Relaxed structures: Ca2Rh2SiGeN2

In Ca2Rh2SiGeN2, a fraction x of the Ge atoms was replaced by Sn. Every composition used one cell of 16 atoms with 2 of these sites, and the atoms and the lattice relaxed.

Ca2Rh2SiGeN2 (P21/m), relaxed in r2SCAN:
{"group": "P2_1/m", "cell": {"a": 7.785, "b": 3.893, "c": 8.482, "beta": 90.05}, "sites": [["Ca", "2e", 0.125, 0.75, 0.6338], ["Ca", "2e", 0.3745, 0.25, 0.3597], ["Ge", "2e", 0.3721, 0.25, 0.8394], ["N", "2e", 0.12, 0.75, 0.3578], ["N", "2e", 0.3693, 0.25, 0.6283], ["Rh", "2e", 0.1215, 0.25, 0.005], ["Rh", "2e", 0.3711, 0.75, 0.0053], ["Si", "2e", 0.122, 0.75, 0.1595]]}

Ca2Rh2SiGeN2 (P21/m), relaxed in PBEsol:
{"group": "P2_1/m", "cell": {"a": 7.73, "b": 3.865, "c": 8.477, "beta": 90.04}, "sites": [["Ca", "2e", 0.1247, 0.75, 0.6334], ["Ca", "2e", 0.3741, 0.25, 0.3598], ["Ge", "2e", 0.372, 0.25, 0.8375], ["N", "2e", 0.1199, 0.75, 0.36], ["N", "2e", 0.3688, 0.25, 0.6259], ["Rh", "2e", 0.1217, 0.25, 0.005], ["Rh", "2e", 0.3714, 0.75, 0.0052], ["Si", "2e", 0.1221, 0.75, 0.1608]]}

Ca2Rh2SiGeN2 (P21/m), relaxed in r2SCAN+D3(BJ):
{"group": "P2_1/m", "cell": {"a": 7.737, "b": 3.868, "c": 8.465, "beta": 90.04}, "sites": [["Ca", "2e", 0.1249, 0.75, 0.6339], ["Ca", "2e", 0.3746, 0.25, 0.3594], ["Ge", "2e", 0.3721, 0.25, 0.8383], ["N", "2e", 0.12, 0.75, 0.3587], ["N", "2e", 0.3693, 0.25, 0.6273], ["Rh", "2e", 0.1216, 0.25, 0.0049], ["Rh", "2e", 0.3712, 0.75, 0.0053], ["Si", "2e", 0.1221, 0.75, 0.1603]]}

Ca2Rh2SiGeN2 (P21/m), relaxed in HSE03:
{"group": "P2_1/m", "cell": {"a": 7.805, "b": 3.906, "c": 8.436, "beta": 90.06}, "sites": [["Ca", "2e", 0.1248, 0.75, 0.6337], ["Ca", "2e", 0.3744, 0.25, 0.3601], ["Ge", "2e", 0.3716, 0.25, 0.842], ["N", "2e", 0.1199, 0.75, 0.3564], ["N", "2e", 0.3693, 0.25, 0.6303], ["Rh", "2e", 0.1212, 0.25, 0.0056], ["Rh", "2e", 0.3707, 0.75, 0.0057], ["Si", "2e", 0.1216, 0.75, 0.1576]]}

Ca2Rh2SiGeN2 (P21/m), relaxed in HSE06:
{"group": "P2_1/m", "cell": {"a": 7.807, "b": 3.908, "c": 8.422, "beta": 90.06}, "sites": [["Ca", "2e", 0.1248, 0.75, 0.6339], ["Ca", "2e", 0.3744, 0.25, 0.3601], ["Ge", "2e", 0.3716, 0.25, 0.8426], ["N", "2e", 0.1199, 0.75, 0.3562], ["N", "2e", 0.3695, 0.25, 0.6307], ["Rh", "2e", 0.1211, 0.25, 0.0057], ["Rh", "2e", 0.3707, 0.75, 0.0058], ["Si", "2e", 0.1215, 0.75, 0.1572]]}

Ca4Rh4SnSi2GeN4 (Pm), relaxed in PBEsol:
{"group": "Pm", "cell": {"a": 7.758, "b": 3.876, "c": 8.713, "beta": 90.14}, "sites": [["Ca", "1a", 0.2497, 0, 0.6297], ["Ca", "1a", 0.7509, 0, 0.6484], ["Ca", "1b", 0.0016, 0.5, 0.3793], ["Ca", "1b", 0.4909, 0.5, 0.3705], ["Ge", "1b", 0.4899, 0.5, 0.8333], ["N", "1a", 0.248, 0, 0.3558], ["N", "1a", 0.7627, 0, 0.3932], ["N", "1b", 0.0176, 0.5, 0.6417], ["N", "1b", 0.4804, 0.5, 0.6273], ["Rh", "1a", 0.0106, 0, 0.9848], ["Rh", "1a", 0.4879, 0, 0.9954], ["Rh", "1b", 0.2467, 0.5, 0.0072], ["Rh", "1b", 0.7539, 0.5, 0.973], ["Si", "1a", 0.2466, 0, 0.1606], ["Si", "1b", 0.0094, 0.5, 0.8353], ["Sn", "1a", 0.7533, 0, 0.1648]]}

Ca4Rh4SnSi2GeN4 (Pm), relaxed in r2SCAN+D3(BJ):
{"group": "Pm", "cell": {"a": 7.774, "b": 3.876, "c": 8.703, "beta": 90.14}, "sites": [["Ca", "1a", 0.25, 0, 0.6304], ["Ca", "1a", 0.75, 0, 0.6484], ["Ca", "1b", 0.0023, 0.5, 0.3785], ["Ca", "1b", 0.4928, 0.5, 0.3702], ["Ge", "1b", 0.4903, 0.5, 0.8343], ["N", "1a", 0.2469, 0, 0.3549], ["N", "1a", 0.76, 0, 0.3917], ["N", "1b", 0.0176, 0.5, 0.6428], ["N", "1b", 0.4818, 0.5, 0.6288], ["Rh", "1a", 0.0111, 0, 0.9851], ["Rh", "1a", 0.4873, 0, 0.9959], ["Rh", "1b", 0.2466, 0.5, 0.0071], ["Rh", "1b", 0.7542, 0.5, 0.9724], ["Si", "1a", 0.2465, 0, 0.1607], ["Si", "1b", 0.0095, 0.5, 0.8356], ["Sn", "1a", 0.7533, 0, 0.1633]]}

Ca4Rh4SnSi2GeN4 (Pm), relaxed in HSE03:
{"group": "Pm", "cell": {"a": 7.84, "b": 3.917, "c": 8.67, "beta": 90.18}, "sites": [["Ca", "1a", 0.2497, 0, 0.6306], ["Ca", "1a", 0.75, 0, 0.6472], ["Ca", "1b", 0.0015, 0.5, 0.3789], ["Ca", "1b", 0.4916, 0.5, 0.3706], ["Ge", "1b", 0.4896, 0.5, 0.8377], ["N", "1a", 0.2472, 0, 0.3532], ["N", "1a", 0.7609, 0, 0.3882], ["N", "1b", 0.0182, 0.5, 0.6451], ["N", "1b", 0.4818, 0.5, 0.6315], ["Rh", "1a", 0.0124, 0, 0.9845], ["Rh", "1a", 0.4859, 0, 0.9963], ["Rh", "1b", 0.2463, 0.5, 0.0083], ["Rh", "1b", 0.7548, 0.5, 0.9715], ["Si", "1a", 0.2459, 0, 0.1588], ["Si", "1b", 0.0105, 0.5, 0.8383], ["Sn", "1a", 0.7537, 0, 0.1593]]}

Ca4Rh4SnSi2GeN4 (Pm), relaxed in HSE06:
{"group": "Pm", "cell": {"a": 7.845, "b": 3.915, "c": 8.658, "beta": 90.19}, "sites": [["Ca", "1a", 0.2497, 0, 0.6308], ["Ca", "1a", 0.7498, 0, 0.647], ["Ca", "1b", 0.0017, 0.5, 0.3787], ["Ca", "1b", 0.4917, 0.5, 0.3706], ["Ge", "1b", 0.4895, 0.5, 0.8383], ["N", "1a", 0.2471, 0, 0.3533], ["N", "1a", 0.7604, 0, 0.3876], ["N", "1b", 0.0182, 0.5, 0.6453], ["N", "1b", 0.4821, 0.5, 0.6319], ["Rh", "1a", 0.0125, 0, 0.9846], ["Rh", "1a", 0.4858, 0, 0.9965], ["Rh", "1b", 0.2463, 0.5, 0.0084], ["Rh", "1b", 0.7549, 0.5, 0.9712], ["Si", "1a", 0.2459, 0, 0.1586], ["Si", "1b", 0.0107, 0.5, 0.8386], ["Sn", "1a", 0.7538, 0, 0.1586]]}

Ca2Rh2SnSiN2 (P21/m), relaxed in PBEsol:
{"group": "P2_1/m", "cell": {"a": 8.302, "b": 3.805, "c": 8.698, "beta": 90.6}, "sites": [["Ca", "2e", 0.1171, 0.75, 0.3743], ["Ca", "2e", 0.3189, 0.25, 0.6472], ["N", "2e", 0.1151, 0.75, 0.6498], ["N", "2e", 0.3018, 0.25, 0.3937], ["Rh", "2e", 0.119, 0.25, 0.9969], ["Rh", "2e", 0.3637, 0.75, 0.9757], ["Si", "2e", 0.1138, 0.75, 0.8451], ["Sn", "2e", 0.3735, 0.25, 0.1769]]}

Ca2Rh2SnSiN2 (P21/m), relaxed in r2SCAN+D3(BJ):
{"group": "P2_1/m", "cell": {"a": 7.937, "b": 3.863, "c": 8.876, "beta": 90.26}, "sites": [["Ca", "2e", 0.1234, 0.75, 0.6191], ["Ca", "2e", 0.3541, 0.25, 0.3594], ["N", "2e", 0.1141, 0.75, 0.3529], ["N", "2e", 0.3371, 0.25, 0.6088], ["Rh", "2e", 0.1152, 0.25, 0.0139], ["Rh", "2e", 0.3615, 0.75, 0.0211], ["Si", "2e", 0.1143, 0.75, 0.1627], ["Sn", "2e", 0.3657, 0.25, 0.8315]]}

Ca2Rh2SnSiN2 (P21/m), relaxed in HSE03:
{"group": "P2_1/m", "cell": {"a": 8.37, "b": 3.844, "c": 8.69, "beta": 90.19}, "sites": [["Ca", "2e", 0.1185, 0.75, 0.3738], ["Ca", "2e", 0.3188, 0.25, 0.6442], ["N", "2e", 0.1158, 0.75, 0.6529], ["N", "2e", 0.3039, 0.25, 0.3887], ["Rh", "2e", 0.1176, 0.25, 0.9952], ["Rh", "2e", 0.3623, 0.75, 0.9741], ["Si", "2e", 0.1138, 0.75, 0.847], ["Sn", "2e", 0.3715, 0.25, 0.1712]]}

Ca2Rh2SnSiN2 (P21/m), relaxed in HSE06:
{"group": "P2_1/m", "cell": {"a": 8.35, "b": 3.843, "c": 8.696, "beta": 90.07}, "sites": [["Ca", "2e", 0.1189, 0.75, 0.374], ["Ca", "2e", 0.3204, 0.25, 0.6433], ["N", "2e", 0.1161, 0.75, 0.6525], ["N", "2e", 0.3058, 0.25, 0.388], ["Rh", "2e", 0.1174, 0.25, 0.9945], ["Rh", "2e", 0.3619, 0.75, 0.9737], ["Si", "2e", 0.1135, 0.75, 0.8464], ["Sn", "2e", 0.3708, 0.25, 0.1699]]}
